Relaxed structures: amorphous SiO2/HfO2 with an oxide layer of 75% Gd and 25% Sc

Each slab has the added oxide between SiO2 below and HfO2 above. Learned potentials melted, quenched and relaxed it. DFT then relaxed only its middle, for up to 12 steps.

A slab (Gd6Hf24O108Sc2Si24), relaxed in r2SCAN:
164
Lattice="10.5 0 0 0 10.5 0 0 0 29" pbc="T T F"
O 4.016 4.548 5.345
O 9.2 5.596 5.417
O 5.059 8.904 5.426
O 1.372 5.433 5.464
O 3.246 7.139 5.524
O 6.581 5.103 5.551
O 7.426 7.683 5.59
O 5.934 2.507 5.709
O 7.062 10.428 5.663
O 8.515 2.015 5.812
O 2.529 9.743 5.803
Si 2.9 5.617 5.932
O 0.161 3.307 5.985
Si 5.436 4.038 6.016
Si 7.759 6.128 5.999
O 0.315 0.647 6.115
Si 0.003 4.905 6.138
Si 3.629 8.592 6.096
Si 6.535 8.962 6.092
Si 7.073 1.446 6.242
Si 9.963 1.967 6.515
Si 1.467 10.311 6.888
O 5.168 4.098 7.631
O 2.956 5.472 7.558
O 7.894 6.068 7.61
O 0.84 8.974 7.606
O 10.377 5.223 7.737
O 3.792 8.636 7.732
O 6.391 8.9 7.731
O 7.075 1.338 7.861
O 2.117 0.875 7.961
O 9.82 1.981 8.135
O 5.305 6.587 8.091
O 4.625 1.343 8.44
Si 4.356 5.309 8.356
Si 5.158 8.145 8.473
Si 9.157 5.873 8.59
Si 3.162 1.413 9.028
O 9.641 7.386 9.047
Si 6.107 1.654 9.099
Si 0.071 8.74 9.097
O 9.722 10.142 9.407
Si 9.721 1.285 9.581
O 2.59 2.863 9.599
O 6.398 3.152 9.645
O 8.63 4.832 9.767
O 4.371 5.123 9.933
O 4.98 8.558 9.987
O 6.284 0.595 10.312
O 8.563 2.134 10.322
Si 7.778 3.57 10.44
O 1.079 8.474 10.364
O 2.934 0.718 10.545
O 0.439 1.663 10.559
Si 1.93 2.046 10.876
Si 4.104 5.62 11.433
O 2.549 5.962 11.564
Si 4.72 8.41 11.556
Si 6.247 0.517 11.926
O 5.056 6.878 11.904
Si 1.509 8.539 11.945
O 7.325 3.847 11.962
O 3.193 8.76 12.032
O 5.595 9.546 12.298
O 2.172 2.48 12.387
O 4.383 4.459 12.529
O 7.736 0.616 12.559
O 5.241 1.615 12.572
O 1.116 10.004 12.58
Gd 3.135 0.467 13.123
Gd 2.003 4.626 13.143
O 0.936 7.554 13.098
Hf 5.961 3.54 13.44
O 9.443 2.431 13.739
Si 8.308 1.263 13.953
O 10.458 4.857 14.178
Gd 0.053 9.216 14.5
O 7.036 2.068 14.601
O 6.421 5.088 14.687
Si 10.133 3.408 14.828
O 8.936 0.113 14.853
O 4.578 3.142 14.928
O 4.388 10.244 14.867
O 2.595 5.622 14.971
O 1.853 0.122 15.1
O 1.091 2.835 15.269
O 9.517 7.3 15.287
Sc 0.749 6.345 15.505
Gd 4.448 5.18 15.899
Gd 8.063 5.76 15.936
Gd 5.399 1.384 16.021
O 9.195 3.723 16.134
O 1.625 8.088 16.165
Hf 3.514 9.062 16.17
O 4.846 7.544 16.346
Hf 1.688 1.453 16.553
O 3.424 2.229 17.17
O 7.034 1.339 17.523
O 4.775 9.973 17.509
O 0.25 6.151 17.592
O 2.206 10.113 17.578
O 0.034 1.715 17.674
O 6.961 3.999 17.654
Sc 8.509 2.587 17.769
O 7.159 6.6 17.819
O 3.568 4.898 18.021
Hf 5.75 8.11 18.174
Hf 1.202 8.192 18.21
O 3.344 7.954 18.477
O 10.155 9.361 18.456
O 7.327 9.229 18.567
Hf 3.545 2.938 19.039
Hf 6.815 5.155 19.195
Hf 6.783 0.418 19.276
Hf 0.146 0.526 19.336
Hf 0.226 5.228 19.338
Hf 3.482 10.317 19.251
O 4.845 1.415 19.378
O 2.129 1.477 19.42
O 8.703 1.23 19.538
Hf 3.445 6.169 19.509
O 8.814 4.413 19.63
O 5.372 6.664 19.574
O 1.444 6.765 19.737
O 1.789 4.098 19.787
O 5.142 4.06 19.888
O 1.691 9.445 19.934
O 5.201 9.363 19.919
O 3.467 0.091 21.474
O 6.97 0.09 21.471
O 10.467 0.09 21.476
O 3.469 5.339 21.462
O 6.971 5.34 21.461
O 10.469 5.339 21.46
O 3.469 2.81 21.661
O 6.966 2.811 21.662
O 10.467 2.812 21.662
O 3.469 8.065 21.666
O 6.967 8.064 21.665
O 10.469 8.064 21.666
Hf 1.718 3.925 21.943
Hf 5.218 3.924 21.945
Hf 8.717 3.926 21.943
Hf 1.718 9.178 21.958
Hf 5.219 9.177 21.956
Hf 8.718 9.178 21.957
Hf 3.468 6.586 23.048
Hf 6.967 6.587 23.048
Hf 10.467 6.585 23.048
Hf 3.468 1.341 23.056
Hf 6.968 1.339 23.055
Hf 10.466 1.343 23.057
O 1.719 0.045 23.433
O 5.222 0.043 23.43
O 8.716 0.044 23.432
O 1.718 5.29 23.418
O 5.219 5.29 23.418
O 8.72 5.292 23.418
O 1.718 2.487 23.473
O 5.216 2.485 23.476
O 8.716 2.487 23.474
O 1.718 7.731 23.477
O 5.216 7.731 23.478
O 8.716 7.731 23.476

A slab (Gd6Hf24O108Sc2Si24), relaxed in r2SCAN:
164
Lattice="10.5 0 0 0 10.5 0 0 0 29" pbc="T T F"
O 6.726 3.791 5.082
O 4.233 2.712 5.152
O 1.91 1.123 5.542
O 9.252 4.657 5.578
O 4.84 5.424 5.746
Si 5.255 3.833 5.767
O 0.233 6.815 5.895
O 0.331 9.541 5.917
Si 3.357 1.663 6.068
Si 7.985 3.82 6.11
O 4.16 0.255 6.296
O 8.288 2.269 6.429
O 8.543 8.26 6.371
Si 10.364 5.351 6.534
Si 10.164 8.204 6.53
Si 1.011 0.326 6.643
O 1.026 4.237 6.676
O 6.202 9.382 6.77
O 4.175 7.852 6.902
Si 4.406 6.244 7.112
Si 4.647 9.438 7.149
O 10.489 1.35 7.348
O 2.946 2.609 7.349
O 5.408 3.419 7.364
Si 7.622 9.087 7.424
O 7.623 4.59 7.5
O 3.037 5.492 7.502
Si 8.918 1.454 7.667
Si 2.288 4.052 7.678
O 8.337 10.475 7.76
O 1.908 10.267 7.867
O 9.9 5.67 8.066
O 10.433 8.205 8.144
O 5.475 5.844 8.32
Si 6.268 4.406 8.353
O 4.267 9.809 8.69
O 7.386 8.302 8.809
O 8.599 2.178 9.064
Si 10.288 6.881 9.072
Si 2.778 10.318 9.22
O 1.878 4.077 9.262
O 1.325 6.688 9.552
O 6.571 3.611 9.767
O 2.674 1.309 9.935
O 9.214 7.117 10.242
Si 7.86 2.735 10.338
Si 1.832 5.36 10.272
O 2.132 9.307 10.29
Si 7.764 7.869 10.362
O 8.832 3.841 11.014
O 10.209 10.223 11.013
O 3.211 5.504 11.081
O 6.829 6.788 11.174
O 7.853 1.388 11.27
O 7.825 9.221 11.263
Si 2.169 1.861 11.397
O 0.655 5.149 11.363
Si 1.177 9.662 11.573
Si 8.728 0.017 11.687
O 0.651 2.578 11.657
Si 10.233 3.937 11.78
O 3.26 2.963 11.894
O 1.888 0.505 12.243
O 5.35 4.753 12.238
Si 3.75 4.495 12.265
Si 6.307 6.06 12.564
O 1.182 8.451 12.592
O 9.021 0.172 13.264
O 9.868 4.154 13.343
O 7.563 5.4 13.475
O 5.607 7.02 13.627
O 2.997 4.902 13.658
Gd 2.346 7.395 14.082
Gd 10.337 1.939 14.207
Si 8.526 4.366 14.312
O 8.002 2.849 14.459
O 3.408 9.216 14.585
O 1.887 1.624 14.684
O 4.482 2.496 14.759
Hf 2.78 3.392 15.12
Gd 8.332 9.859 15.283
O 6.371 0.265 15.358
Sc 6.236 2.446 15.552
O 0.627 3.676 15.586
Gd 6.635 6.364 15.614
O 0.983 8.065 15.567
O 8.811 4.986 15.784
O 8.306 7.785 15.791
Gd 1.74 10.208 15.805
O 10.075 0.593 15.895
Hf 4.859 9.601 15.853
O 5.926 4.349 16.113
O 4.884 7.646 16.342
O 3.258 4.284 16.754
O 3.64 0.207 16.87
Hf 10.128 4.021 17.242
Gd 9.974 7.776 17.298
O 8.755 2.45 17.569
O 8.527 9.8 17.619
O 6.084 2.376 17.77
O 0.523 5.797 17.841
O 0.732 9.694 17.836
O 0.807 2.392 17.911
Hf 4.898 4.256 17.898
O 6.248 6.06 17.952
O 5.731 9.472 18.007
Hf 9.871 0.812 18.092
Hf 4.824 7.532 18.366
Sc 4.697 0.941 18.518
O 2.962 8.105 18.671
O 3.788 2.816 18.854
O 3.808 5.763 18.905
O 8.652 4.441 19.033
O 8.453 7.673 19.141
Hf 7.476 2.6 19.285
Hf 7.357 9.537 19.316
Hf 1.859 6.043 19.368
Hf 2.013 2.352 19.509
Hf 7.501 5.97 19.531
Hf 1.828 9.488 19.506
O 3.102 0.508 19.604
O 8.501 0.824 19.588
O 0.624 0.74 19.923
O 1.178 4.221 19.936
O 6.153 4.194 19.861
O 6.082 0.743 19.955
O 0.8 7.694 19.961
O 6.02 7.76 19.977
O 2.009 2.482 21.574
O 7.259 2.484 21.573
O 2.006 5.972 21.575
O 7.258 5.974 21.575
O 2.005 9.473 21.571
O 7.254 9.478 21.57
O 4.731 2.475 21.774
O 9.98 2.476 21.767
O 4.729 5.972 21.774
O 9.979 5.975 21.771
O 4.726 9.47 21.767
O 9.978 9.476 21.762
Hf 0.592 0.726 22.053
Hf 5.84 0.722 22.055
Hf 0.595 4.225 22.058
Hf 5.846 4.224 22.061
Hf 0.592 7.725 22.054
Hf 5.84 7.722 22.057
Hf 3.256 2.472 23.161
Hf 8.507 2.474 23.157
Hf 3.255 5.97 23.162
Hf 8.507 5.975 23.16
Hf 3.254 9.469 23.158
Hf 8.506 9.474 23.153
O 1.958 0.726 23.527
O 7.209 0.728 23.527
O 1.962 4.225 23.535
O 7.213 4.228 23.537
O 1.958 7.722 23.53
O 7.21 7.729 23.528
O 4.399 0.717 23.58
O 9.651 0.722 23.578
O 4.404 4.22 23.587
O 9.654 4.223 23.581
O 4.4 7.722 23.585
O 9.651 7.728 23.579

A slab (Gd6Hf24O108Sc2Si24), relaxed in r2SCAN:
164
Lattice="10.5 0 0 0 10.5 0 0 0 30" pbc="T T F"
O 2.177 1.953 5.4
O 4.917 3.121 5.662
O 10.025 1.533 5.818
O 7.594 2.522 5.914
O 1.139 9.95 5.92
O 7.888 10.375 6.047
Si 1.027 1.058 6.178
Si 3.613 2.255 6.173
O 4.228 0.771 6.347
O 7.317 7.693 6.444
Si 8.544 1.323 6.463
Si 6.32 3.353 6.499
O 6.665 4.953 6.506
O 0.892 7.412 6.658
O 9.104 5.886 6.779
O 3.289 8.769 6.798
O 0.946 4.78 7.001
Si 1.653 8.799 6.967
Si 7.343 9.203 7.047
Si 7.544 6.204 7.086
Si 0.102 6.146 7.308
Si 4.272 9.977 7.316
O 5.803 9.532 7.439
O 3.107 3.1 7.473
O 1.308 1.248 7.783
O 6.145 2.661 7.977
Si 2.081 4.221 8.008
O 8.712 1.345 8.107
O 8.376 9.32 8.327
O 3.034 5.487 8.364
O 1.35 9.315 8.508
O 3.615 0.023 8.701
O 7.179 6.339 8.665
Si 2.012 0.276 8.895
O 10.498 6.438 8.888
O 5.332 4.606 9.12
Si 8.544 0.18 9.231
Si 6.133 3.245 9.521
O 1.58 3.698 9.469
Si 4.141 5.558 9.47
O 4.724 7.069 9.588
Si 6.35 7.092 9.85
O 7.631 3.791 9.994
O 7.169 0.485 10.053
O 9.696 10.326 10.303
O 1.878 0.629 10.444
O 6.694 8.528 10.418
Si 0.012 6.428 10.498
O 5.409 2.64 10.815
O 3.507 4.98 10.879
O 0.43 7.948 10.881
Si 2.01 4.199 10.965
O 9.106 5.827 10.987
O 6.57 6.017 11.051
Si 6.33 9.991 11.066
O 4.732 10.22 11.1
Si 7.817 4.909 11.161
O 1.075 5.48 11.249
Gd 2.78 9.214 11.504
Si 10.074 9.245 11.503
O 2.112 3.078 12.081
O 8.83 8.631 12.236
O 0.761 9.851 12.421
O 3.716 7.507 12.509
Sc 1.107 1.352 12.626
O 7.461 4.402 12.628
Gd 5.076 5.228 12.601
O 6.658 10.363 12.634
Gd 4.936 1.504 12.687
O 9.668 1.638 13.062
O 3.035 0.271 13.299
O 5.991 7.228 13.695
O 5.163 3.498 13.859
Si 4.396 7.457 13.988
Gd 7.671 8.722 14.025
O 3.971 5.969 14.538
Si 9.728 1.214 14.629
Gd 7.428 3.713 14.713
O 4.056 8.771 14.834
Si 3.534 10.311 14.845
O 0.783 1.623 14.949
O 9.435 10.136 14.901
O 4.813 0.831 15.012
O 8.682 2.109 15.535
O 9.389 7.422 15.499
Sc 4.228 4.317 15.721
O 7.71 5.415 16.007
O 2.452 10.474 15.985
O 7.436 9.065 16.244
O 5.995 3.29 16.306
Si 9.079 6.175 16.515
O 3.201 2.755 16.624
Hf 9.443 9.076 16.743
Hf 1.542 1.503 16.919
O 10.339 5.302 16.906
Hf 5.122 1.636 16.963
O 10.114 0.428 17.377
O 4.696 5.177 17.413
O 0.121 2.817 17.47
O 6.964 1.017 17.588
O 4.676 10.226 17.557
Hf 8.667 2.151 17.734
O 8.481 6.771 17.947
Hf 6.538 9.469 17.948
O 0.266 8.355 18.045
Hf 6.679 5.35 18.233
O 5.897 7.478 18.187
O 8.243 3.97 18.336
O 2.054 5.399 18.38
O 1.864 0.405 18.749
Hf 0.4 4.398 18.667
O 4.464 2.043 18.835
O 8.475 9.335 18.779
Hf 3.683 4.193 18.97
Hf 3.827 0.131 19.422
O 1.937 3.08 19.368
Hf 10.445 10.466 19.445
O 5.651 4.252 19.521
Gd 1.729 7.385 19.455
O 9.105 1.581 19.584
Hf 9.014 7.557 19.798
O 3.391 8.703 19.772
O 5.724 9.614 19.848
O 10.395 6.03 20.003
Hf 5.124 7.695 19.991
O 3.757 6.072 20.126
O 7.167 6.421 20.136
O 10.492 8.793 20.485
O 0.083 3.667 20.954
O 3.674 3.629 21.106
O 0.359 1.05 21.235
O 3.62 1.072 21.213
O 7.265 3.692 21.189
O 7.092 1.279 21.369
Hf 8.844 2.556 21.474
Hf 1.857 2.693 21.456
Hf 5.542 2.747 21.504
O 1.889 7.095 21.889
O 5.391 7.094 21.883
O 8.903 7.091 21.887
Hf 0.161 5.558 22.087
Hf 3.661 5.561 22.085
Hf 7.165 5.559 22.085
O 1.91 4.572 22.584
O 5.411 4.575 22.582
O 8.909 4.568 22.593
O 1.894 9.666 22.565
O 5.399 9.667 22.553
O 8.894 9.662 22.568
Hf 0.14 0.264 23.113
Hf 3.641 0.267 23.102
Hf 7.142 0.266 23.114
O 1.899 1.602 23.267
O 5.398 1.602 23.27
O 8.9 1.598 23.285
Hf 1.896 7.998 23.694
Hf 5.397 8.003 23.689
Hf 8.9 7.994 23.695
O 0.151 6.743 23.832
O 3.65 6.747 23.826
O 7.15 6.749 23.823
O 0.146 9.184 24.414
O 3.652 9.189 24.405
O 7.14 9.187 24.414

A slab (Gd6Hf24O108Sc2Si24), relaxed in r2SCAN:
164
Lattice="10.5 0 0 0 10.5 0 0 0 29" pbc="T T F"
O 7.251 0.693 5.224
O 4.544 0.043 5.308
O 0.292 7.362 5.255
O 9.718 9.804 5.34
O 3.735 7.748 5.449
O 1.915 9.595 5.379
O 5.562 2.706 5.697
O 0.119 4.393 5.672
Si 0.486 8.895 5.824
Si 3.477 9.357 5.83
Si 5.759 1.071 5.861
Si 8.717 0.44 5.956
O 9.642 1.796 5.954
O 4.323 5.068 5.954
Si 0.344 5.976 6.151
Si 3.5 6.407 6.411
Si 5.507 4.121 6.569
O 1.92 6.02 6.629
Si 10.071 3.192 6.667
O 6.832 5.11 6.701
O 9.479 6.137 7.081
O 8.721 3.647 7.431
O 8.28 10.356 7.427
O 5.866 0.78 7.457
O 0.529 8.757 7.458
O 3.595 9.379 7.458
Si 8.234 5.179 7.568
O 4.152 6.838 7.838
O 6.113 8.684 7.844
O 0.654 3.058 7.883
O 5.189 3.599 8.078
Si 6.819 10.139 8.11
O 3.047 2.032 8.303
Si 4.563 8.34 8.262
O 0.574 0.648 8.454
Si 1.477 1.946 8.698
Si 0.458 9.596 8.83
Si 3.932 3.252 9.023
O 2.916 4.475 9.23
O 8.057 5.357 9.164
O 6.858 10.481 9.65
O 9.786 8.931 9.738
O 4.387 8.524 9.855
O 1.727 9.672 9.91
O 1.486 1.942 10.348
O 4.469 2.817 10.488
Gd 1.512 5.124 10.639
Si 8.439 5.349 10.739
Si 1.964 0.443 10.932
O 8.707 6.919 11.043
O 0.903 7.18 11.008
Si 9.954 7.95 11.045
O 9.831 4.483 11.131
O 3.551 0.482 11.184
O 5.434 6.583 11.162
Si 4.964 8.132 11.327
Si 6.905 10.486 11.258
O 8.382 0.283 11.71
Si 4.49 1.723 11.674
O 7.248 4.798 11.663
O 6.26 9.051 11.715
O 5.975 1.167 11.871
O 1.147 0.128 12.264
Si 6.009 5.62 12.355
O 9.92 8.622 12.515
O 3.892 8.198 12.551
O 1.458 4.373 12.741
O 4.856 4.609 12.831
Si 10.235 4.255 12.891
O 3.911 2.188 13.122
Gd 1.691 8.602 13.102
Gd 9.669 0.539 13.294
O 9.886 2.787 13.391
O 9.633 5.595 13.474
O 6.511 6.604 13.56
Hf 3.246 4.254 13.931
Gd 8.561 7.562 14.128
O 2.672 10.32 14.442
O 3.305 6.044 14.556
Gd 4.804 7.742 14.732
O 8.337 9.876 14.654
O 5.378 10.042 14.717
Hf 4.145 1.087 14.945
O 0.542 8.865 14.952
O 3.353 3.019 15.505
O 7.18 4.141 15.892
O 9.158 6.408 15.906
O 6.764 7.991 15.992
Hf 6.936 10.15 16.01
O 6.097 1.719 16.089
Hf 1.839 9.708 16.168
O 3.153 8.217 16.329
Si 8.382 5.098 16.466
O 3.485 0.629 16.804
Si 6.432 3.067 16.966
O 9.472 4.263 17.292
O 8.198 0.39 17.481
O 0.948 0.462 17.508
Sc 3.068 2.488 17.572
O 5.755 9.532 17.629
O 1.231 3.087 17.731
O 5.051 3.616 17.673
O 7.685 5.84 17.77
O 1.277 5.895 17.767
Sc 9.978 6.998 17.815
Gd 9.78 2.016 17.887
O 4.684 6.496 17.902
Hf 2.731 7.239 18.044
O 0.946 8.457 17.998
Hf 6.502 7.531 18.055
O 7.456 2.997 18.254
O 8.455 8.273 18.404
Hf 1.149 4.441 19.205
O 3.081 8.812 19.24
O 3.051 3.612 19.322
Hf 8.319 4.561 19.333
Hf 4.587 4.91 19.265
Hf 4.745 10.034 19.305
Hf 7.939 10.005 19.276
Hf 1.33 10.074 19.271
O 9.864 5.956 19.637
O 9.876 0.385 19.696
O 2.94 0.773 19.675
O 9.917 3.34 19.676
O 6.343 0.738 19.774
O 6.439 5.65 19.797
O 2.921 6.05 19.77
O 6.24 8.591 19.755
O 1.156 4.77 21.393
O 4.656 4.768 21.391
O 8.153 4.771 21.394
O 1.157 10.021 21.39
O 4.654 10.017 21.392
O 8.153 10.02 21.389
O 1.156 2.047 21.586
O 4.655 2.044 21.587
O 8.154 2.046 21.585
O 1.154 7.295 21.584
O 4.655 7.293 21.586
O 8.154 7.295 21.585
Hf 2.904 0.93 21.877
Hf 6.404 0.93 21.876
Hf 9.905 0.933 21.873
Hf 2.903 6.179 21.875
Hf 6.404 6.179 21.877
Hf 9.904 6.181 21.877
Hf 1.156 3.516 22.977
Hf 4.656 3.514 22.975
Hf 8.155 3.515 22.977
Hf 1.156 8.766 22.973
Hf 4.655 8.763 22.975
Hf 8.155 8.766 22.973
O 2.906 4.807 23.348
O 6.402 4.806 23.349
O 9.905 4.809 23.35
O 2.904 10.056 23.349
O 6.405 10.057 23.348
O 9.904 10.059 23.343
O 2.905 2.366 23.404
O 6.405 2.365 23.402
O 9.905 2.367 23.401
O 2.904 7.615 23.399
O 6.405 7.615 23.402
O 9.905 7.618 23.401

A slab (Gd6Hf24O108Sc2Si24), relaxed in r2SCAN:
164
Lattice="10.5 0 0 0 10.5 0 0 0 29" pbc="T T F"
O 6.674 5.241 5.177
O 9.338 4.465 5.318
O 5.724 2.921 5.422
O 8.583 6.984 5.407
O 5.652 0.36 5.551
O 3.814 4.537 5.633
O 0.122 8.522 5.649
O 7.84 9.416 5.645
O 0.932 2.723 5.694
Si 8.158 5.497 5.807
O 5.369 8.294 5.797
O 1.144 0.239 5.892
Si 5.435 4.437 5.876
O 3.397 1.702 5.985
O 3.029 6.829 6.014
Si 9.041 8.372 6.063
Si 5.002 1.686 6.168
Si 6.322 9.556 6.211
Si 0.051 3.935 6.272
Si 1.845 1.586 6.394
O 1.177 5.092 6.494
O 2.973 9.179 6.539
Si 1.333 9.261 6.496
Si 2.759 5.348 6.595
Si 4.019 7.942 6.629
O 5.596 4.886 7.438
O 8.157 5.403 7.434
O 5.412 1.902 7.713
O 9.838 3.473 7.666
O 8.956 8.503 7.685
O 6.14 9.698 7.829
O 1.737 1.59 8.014
O 4.577 7.365 8.066
O 0.969 8.95 8.052
O 3.217 5.222 8.178
Si 8.679 4.283 8.485
Si 4.744 5.787 8.491
O 9.903 0.354 8.747
Si 9.995 9.21 8.697
O 7.448 3.324 8.943
Si 6.255 2.153 9.08
Si 0.738 1.235 9.278
Si 5.745 9.732 9.401
O 9.369 5.238 9.594
O 6.551 0.651 9.702
O 4.109 9.774 9.668
O 5.529 5.846 9.878
O 1.696 0.323 10.232
O 9.914 8.583 10.15
O 0.268 2.472 10.254
O 5.304 2.755 10.259
O 6.263 8.447 10.277
Si 2.845 9.796 10.727
Si 6.192 6.935 10.928
Si 9.182 5.762 11.111
O 1.971 8.378 11.083
O 7.734 6.472 11.257
Si 0.325 8.321 11.478
O 10.362 6.731 11.74
Si 5.665 2.734 11.832
Si 0.038 3.051 11.789
O 9.384 4.303 11.864
O 6.726 3.946 12.2
O 5.23 6.778 12.226
O 3.451 10.157 12.17
O 6.426 1.346 12.319
O 9.591 2.01 12.633
O 1.313 3.522 12.618
O 0.026 9.44 12.573
O 4.415 3.168 12.746
Gd 3.342 8.098 13.489
Hf 8.086 3.217 13.586
Hf 5.28 5.045 13.589
O 6.913 9.313 13.633
Si 6.615 0.442 13.722
Gd 3.201 1.332 13.726
Sc 10.025 0.355 13.921
O 3.536 5.672 14.078
O 6.789 6.378 14.242
O 1.391 7.478 14.231
Gd 1.215 5.193 14.279
O 7.923 1.208 14.386
O 5.272 0.792 14.517
O 9.192 4.484 14.495
Si 6.602 7.976 14.639
O 1.126 1.302 14.805
O 6.446 3.703 14.805
O 3.05 9.826 14.86
O 5.05 8.19 15.041
O 9.723 9.637 15.397
O 3.587 2.592 15.641
Sc 8.442 5.818 15.802
O 7.667 7.944 15.859
Hf 0.537 8.237 15.935
O 1.192 3.938 16.042
O 10.394 6.33 16.039
Gd 5.641 2.132 16.421
Hf 1.825 2.15 16.459
Hf 4.192 9.489 16.485
O 6.124 10.326 16.806
O 2.247 8.492 16.962
Hf 8.05 9.578 17.169
O 3.467 0.741 17.428
O 8.65 4.809 17.508
O 9.749 8.43 17.58
O 8.87 0.788 17.672
O 2.713 5.429 17.889
O 4.601 7.99 17.854
Gd 0.469 4.801 17.971
O 0.868 2.5 18.239
O 6.17 3.433 18.234
Hf 2.67 7.261 18.55
O 7.389 8.472 18.759
O 0.803 6.915 19.037
O 1.168 0.067 19.15
Hf 7.712 4.437 19.201
Gd 4.4 4.475 19.172
Hf 9.969 1.129 19.269
O 6.265 5.892 19.325
Hf 2.945 0.74 19.393
Hf 5.676 7.76 19.521
Hf 9.582 7.925 19.475
O 8.883 2.849 19.839
O 3.518 2.608 19.873
O 8.845 6.115 19.899
O 3.833 9.558 19.881
O 3.869 6.526 19.965
O 9.185 9.837 19.98
O 5.09 0.965 21.539
O 10.342 0.974 21.544
O 5.084 4.469 21.535
O 10.336 4.483 21.541
O 5.092 7.964 21.542
O 10.344 7.988 21.551
O 2.561 0.972 21.736
O 7.811 0.973 21.74
O 2.555 4.472 21.727
O 7.808 4.478 21.734
O 2.562 7.974 21.739
O 7.814 7.977 21.746
Hf 3.671 2.723 22.016
Hf 8.921 2.727 22.021
Hf 3.675 6.221 22.018
Hf 8.926 6.227 22.03
Hf 3.677 9.722 22.023
Hf 8.93 9.727 22.035
Hf 1.088 0.976 23.129
Hf 6.337 0.97 23.127
Hf 1.087 4.475 23.124
Hf 6.333 4.471 23.122
Hf 1.093 7.977 23.134
Hf 6.338 7.969 23.131
O 2.231 2.726 23.546
O 5.036 2.722 23.493
O 7.478 2.723 23.546
O 10.287 2.734 23.495
O 2.237 6.221 23.545
O 5.04 6.214 23.496
O 10.295 6.231 23.504
O 5.041 9.718 23.5
O 10.293 9.735 23.515
O 7.483 6.22 23.555
O 2.236 9.727 23.551
O 7.483 9.723 23.557

A slab (Gd6Hf24O108Sc2Si24), relaxed in r2SCAN:
164
Lattice="10.5 0 0 0 10.5 0 0 0 29" pbc="T T F"
O 9.456 5.36 5.205
O 6.75 5.894 5.226
O 4.896 7.964 5.2
O 4.37 0.25 5.501
O 0.571 7.324 5.501
O 1.628 4.806 5.587
O 2.514 9.02 5.602
O 4.18 5.397 5.658
Si 5.356 6.507 5.819
O 3.513 2.834 5.946
Si 0.357 5.767 5.94
Si 4.083 9.208 5.925
O 6.089 2.103 5.967
Si 8.049 5.33 6.031
O 0.042 10.028 5.955
Si 1.043 8.726 6.161
Si 4.574 1.642 6.319
Si 3.06 4.377 6.259
O 7.927 3.803 6.54
O 8.487 1.21 6.736
Si 7.349 2.369 6.948
Si 9.803 0.37 7.159
O 8.207 6.273 7.352
O 5.62 6.753 7.402
O 4.476 9.098 7.506
O 0.142 5.611 7.561
O 1.114 8.47 7.753
O 4.504 1.344 7.923
O 0.369 1.413 7.863
O 2.906 4.525 7.883
Si 4.758 7.742 8.339
O 9.441 9.755 8.287
O 6.78 2.412 8.484
Si 9.351 6.058 8.466
O 3.315 7.041 8.506
Si 2.541 5.718 8.899
Si 0.017 8.71 8.911
Si 5.503 1.639 9.186
O 9.687 7.398 9.276
Si 0.418 1.901 9.454
O 8.781 5.047 9.519
O 1.854 2.617 9.666
O 5.479 7.822 9.726
O 9.602 2.738 9.879
O 6.095 0.352 9.974
O 4.527 2.505 10.154
O 1.715 5.833 10.197
O 1.096 8.867 10.152
O 0.324 0.664 10.505
Si 3.046 2.133 10.741
Si 8.987 3.986 10.707
O 2.871 0.475 10.765
Si 1.477 10.206 11.114
Si 5.383 7.55 11.342
O 7.59 3.935 11.526
Si 6.46 10.428 11.525
O 10.132 4.519 11.745
O 6.291 6.253 11.677
O 3.831 7.377 11.733
Sc 1.874 7.463 11.691
O 8.029 0.149 11.884
O 6.106 8.885 11.878
O 2.727 2.789 12.139
O 5.566 0.864 12.485
O 1.529 9.41 12.494
Si 6.967 5.08 12.586
O 0.257 6.997 12.792
Si 9.979 5.601 13
O 10.056 1.356 13.153
O 8.374 5.705 13.291
Si 8.678 0.585 13.358
Gd 1.054 2.796 13.486
O 6.073 4.599 13.789
Si 5.974 1.017 14.079
O 7.528 1.542 14.06
O 0.3 4.819 14.12
O 8.952 9.752 14.253
O 4.718 1.738 14.769
O 6.043 10.011 14.774
Gd 0.37 8.673 14.864
O 2.091 3.04 15.363
Gd 4.244 4.04 15.371
Sc 7.558 8.573 15.444
O 2.474 8.785 15.393
O 2.584 5.676 15.749
O 9.314 7.371 15.713
Gd 7.722 4.895 15.841
O 6.426 7.056 15.845
Gd 4.043 10.19 15.8
O 9.61 3.578 16.087
Hf 0.935 4.623 16.09
O 6.145 3.495 16.203
O 0.519 8.787 17.325
Gd 2.614 7.446 17.36
O 4.558 8.816 17.421
O 7.768 8.811 17.464
O 0.549 6.077 17.555
O 4.181 0.951 17.659
O 0.834 1.071 17.714
O 7.786 1.114 17.672
O 4.082 3.49 17.652
O 4.498 6.167 17.71
O 0.984 3.558 17.809
O 7.851 6.169 17.769
O 7.842 3.553 17.885
Hf 6.06 7.442 17.931
Hf 9.505 7.556 17.896
Hf 9.546 2.424 17.97
Hf 6.093 2.458 17.951
Hf 2.535 2.275 18.226
O 2.537 9.093 19.077
Hf 0.761 10.101 19.105
Hf 4.33 10.075 19.223
Hf 7.773 10.229 19.167
Hf 4.239 4.92 19.257
Hf 7.823 4.917 19.344
Hf 0.846 4.979 19.331
O 9.493 9.037 19.338
O 5.975 3.803 19.426
O 6.089 9.002 19.382
O 9.635 3.79 19.478
O 6.014 1.048 19.622
O 9.523 1.064 19.628
O 2.516 6.26 19.599
O 2.573 1.003 19.738
O 2.559 3.72 19.656
O 6.111 6.306 19.703
O 9.585 6.339 19.68
O 0.796 5.158 21.338
O 4.303 5.159 21.34
O 7.797 5.155 21.341
O 0.796 10.408 21.337
O 4.306 10.408 21.339
O 7.797 10.406 21.342
O 0.795 2.431 21.53
O 4.298 2.433 21.532
O 7.795 2.431 21.538
O 0.798 7.682 21.53
O 4.3 7.683 21.533
O 7.798 7.681 21.535
Hf 2.548 1.319 21.821
Hf 6.047 1.315 21.827
Hf 9.545 1.316 21.824
Hf 2.548 6.569 21.821
Hf 6.049 6.566 21.825
Hf 9.547 6.567 21.823
Hf 0.797 3.902 22.919
Hf 4.298 3.902 22.922
Hf 7.796 3.902 22.925
Hf 0.799 9.152 22.92
Hf 4.301 9.152 22.922
Hf 7.8 9.151 22.924
O 2.546 2.754 23.345
O 9.548 2.754 23.349
O 2.546 5.195 23.291
O 6.047 5.192 23.299
O 9.546 5.194 23.296
O 2.548 8.005 23.347
O 9.551 8.004 23.348
O 2.549 10.445 23.29
O 6.048 10.442 23.3
O 9.548 10.444 23.297
O 6.044 2.752 23.352
O 6.049 8.001 23.351
